Relaxed surfaces of Hf3GaN (Cmcm)

Miller indices refer to the conventional cell with roughly a = 3.3 Å, b = 11.3 Å, c = 8.8 Å. A slab's termination, or an adsorbate's site, needn't be the most stable one. Unless it was free, the lattice is the bulk crystal's, which may come from another functional.

A (010) slab (4 Ga, 12 Hf and 4 N atoms), relaxed in RPBE:
20
Lattice="3.373 0 0 0 8.8176 0 0 0 26.4892" pbc="T T F"
Ga 0 6.613 7.49
Hf 1.687 4.87 8.963
Hf 1.687 8.357 8.963
Hf 0 2.204 9.916
N 0 0.003 10.387
N 0 4.405 10.387
Hf 0 6.613 10.952
Hf 1.687 0.407 11.873
Hf 1.687 4.002 11.873
Ga 1.687 6.613 13.222
Ga 0 2.204 13.267
Hf 0 4.816 14.616
Hf 0 8.411 14.616
Hf 1.687 2.204 15.538
N 1.687 4.412 16.103
N 1.687 8.814 16.103
Hf 1.687 6.613 16.573
Hf 0 0.461 17.526
Hf 0 3.948 17.526
Ga 1.687 2.204 18.999

A (010) slab with CO added as an adsorbate (1 C, 8 Ga, 24 Hf, 8 N and 1 O atoms), relaxed in RPBE with the first 28 atoms held:
42
Lattice="6.7461 0 0 0 8.8176 0 0 0 26.4892" pbc="T T F"
Ga 0 6.613 6.24
Ga 3.373 6.613 6.24
Hf 1.687 4.87 7.713
Hf 5.06 4.87 7.713
Hf 1.687 8.357 7.713
Hf 5.06 8.357 7.713
Hf 0 2.204 8.666
Hf 3.373 2.204 8.666
N 0 0.003 9.137
N 3.373 0.003 9.137
N 0 4.405 9.137
N 3.373 4.405 9.137
Hf 0 6.613 9.702
Hf 3.373 6.613 9.702
Hf 1.687 0.407 10.623
Hf 5.06 0.407 10.623
Hf 1.687 4.002 10.623
Hf 5.06 4.002 10.623
Ga 0 2.204 12.017
Ga 3.373 2.204 12.017
Ga 1.687 6.613 11.972
Ga 5.06 6.613 11.972
Hf 0 4.816 13.366
Hf 3.373 4.816 13.366
Hf 0 8.411 13.366
Hf 3.373 8.411 13.366
Hf 1.687 2.204 14.288
Hf 5.06 2.204 14.288
N 1.684 4.432 14.849
N 5.068 4.427 14.845
N 1.68 0.014 14.859
N 5.078 8.807 14.872
Hf 1.714 6.625 15.336
Hf 5.006 6.601 15.344
Hf 3.371 0.533 16.287
Hf 3.37 3.886 16.291
Hf 0.011 4.19 16.321
Hf 0.025 0.137 16.414
C 0.096 6.613 16.75
O 5.813 7.289 17.412
Ga 1.494 2.206 17.635
Ga 5.262 2.232 17.623

A (010) slab with CO added as an adsorbate (1 C, 8 Ga, 24 Hf, 8 N and 1 O atoms), relaxed in RPBE with the first 28 atoms held:
42
Lattice="6.7461 0 0 0 8.8176 0 0 0 26.4892" pbc="T T F"
Ga 0 6.613 6.24
Ga 3.373 6.613 6.24
Hf 1.687 4.87 7.713
Hf 5.06 4.87 7.713
Hf 1.687 8.357 7.713
Hf 5.06 8.357 7.713
Hf 0 2.204 8.666
Hf 3.373 2.204 8.666
N 0 0.003 9.137
N 3.373 0.003 9.137
N 0 4.405 9.137
N 3.373 4.405 9.137
Hf 0 6.613 9.702
Hf 3.373 6.613 9.702
Hf 1.687 0.407 10.623
Hf 5.06 0.407 10.623
Hf 1.687 4.002 10.623
Hf 5.06 4.002 10.623
Ga 0 2.204 12.017
Ga 3.373 2.204 12.017
Ga 1.687 6.613 11.972
Ga 5.06 6.613 11.972
Hf 0 4.816 13.366
Hf 3.373 4.816 13.366
Hf 0 8.411 13.366
Hf 3.373 8.411 13.366
Hf 1.687 2.204 14.288
Hf 5.06 2.204 14.288
N 1.679 8.815 14.843
N 5.067 8.815 14.843
N 1.684 4.435 14.852
N 5.062 4.435 14.852
Hf 1.672 6.638 15.44
Hf 5.074 6.638 15.44
Hf 3.373 0.461 16.272
Hf 3.373 3.893 16.263
Hf 0 3.966 16.313
Hf 0 0.369 16.352
C 0 7.219 16.932
O 0 5.888 17.134
Ga 1.687 2.218 17.719
Ga 5.059 2.218 17.719

A (010) slab (8 Ga, 24 Hf and 8 N atoms), relaxed in RPBE with the first 28 atoms held:
40
Lattice="6.7461 0 0 0 8.8176 0 0 0 26.4892" pbc="T T F"
Ga 0 6.613 6.24
Ga 3.373 6.613 6.24
Hf 1.687 4.87 7.713
Hf 5.06 4.87 7.713
Hf 1.687 8.357 7.713
Hf 5.06 8.357 7.713
Hf 0 2.204 8.666
Hf 3.373 2.204 8.666
N 0 0.003 9.137
N 3.373 0.003 9.137
N 0 4.405 9.137
N 3.373 4.405 9.137
Hf 0 6.613 9.702
Hf 3.373 6.613 9.702
Hf 1.687 0.407 10.623
Hf 5.06 0.407 10.623
Hf 1.687 4.002 10.623
Hf 5.06 4.002 10.623
Ga 0 2.204 12.017
Ga 3.373 2.204 12.017
Ga 1.687 6.613 11.972
Ga 5.06 6.613 11.972
Hf 0 4.816 13.366
Hf 3.373 4.816 13.366
Hf 0 8.411 13.366
Hf 3.373 8.411 13.366
Hf 1.687 2.204 14.288
Hf 5.06 2.204 14.288
N 1.685 0 14.855
N 5.061 -0.001 14.856
N 1.686 4.411 14.856
N 5.06 4.411 14.856
Hf 1.689 6.615 15.329
Hf 5.057 6.615 15.329
Hf 0 0.469 16.28
Hf 3.373 0.47 16.28
Hf 0 3.939 16.28
Hf 3.373 3.938 16.28
Ga 1.686 2.205 17.76
Ga 5.06 2.205 17.761
